Relaxed surfaces of B2N3Be2F4H3 (P3)

Miller indices refer to the conventional cell with roughly a = 5.0 Å, c = 13.2 Å. A slab's termination, or an adsorbate's site, needn't be the most stable one. Unless it was free, the lattice is the bulk crystal's, which may come from another functional.

A (0001) slab (4 B, 4 Be, 8 F, 6 H and 6 N atoms), relaxed in r2SCAN+rVV10 with the first 8 atoms held:
28
Lattice="4.9972 0 0 -2.4986 4.3277 0 0 0 24.5564" pbc="T T F"
B 0 0 12.279
B 2.499 0 12.281
N 1.249 0.721 12.279
N 3.748 0.721 12.279
B -1.25 2.164 12.281
B 1.25 2.164 12.281
N 0 2.885 12.285
N 2.499 2.885 12.279
H 2.514 0.482 6.692
H 1.659 1.909 6.692
H 3.323 1.937 6.692
N 2.499 1.443 7.033
F 0 2.885 7.181
Be 0 2.885 8.713
Be 2.499 1.443 8.776
F -1.116 1.938 9.248
F 1.378 2.392 9.248
F -0.262 4.325 9.248
F 2.762 0.003 15.315
F 1.121 1.934 15.315
F 3.613 2.39 15.315
Be 0 2.885 15.785
Be 2.499 1.443 15.852
F 2.499 1.443 17.383
N 0 2.885 17.53
H -0.824 2.391 17.87
H 0.84 2.419 17.87
H -0.016 3.846 17.87

A (0001) slab (4 B, 4 Be, 8 F, 6 H and 6 N atoms), relaxed in r2SCAN+rVV10 with the first 10 atoms held:
28
Lattice="4.9972 0 0 -2.4986 4.3277 0 0 0 23.8846" pbc="T T F"
F 2.763 0.004 9.721
F 1.121 1.933 9.721
F 3.612 2.391 9.721
Be 0 2.885 10.188
Be 2.499 1.443 10.258
F 2.499 1.443 11.792
N 0 2.885 11.928
H -0.819 2.39 12.277
H 0.838 2.423 12.277
H -0.019 3.842 12.277
B 0 0 6.686
B 2.499 0 6.686
N 1.25 0.721 6.684
N 3.748 0.722 6.684
B -1.25 2.164 6.686
B 1.249 2.163 6.686
N 0 2.885 6.691
N 2.498 2.885 6.684
H 2.517 0.486 14.619
H 1.661 1.905 14.619
H 3.318 1.937 14.619
N 2.499 1.443 14.97
F 0 2.885 15.108
Be 0 2.885 16.642
Be 2.499 1.443 16.708
F -1.121 1.949 17.184
F 1.371 2.382 17.184
F -0.25 4.324 17.184
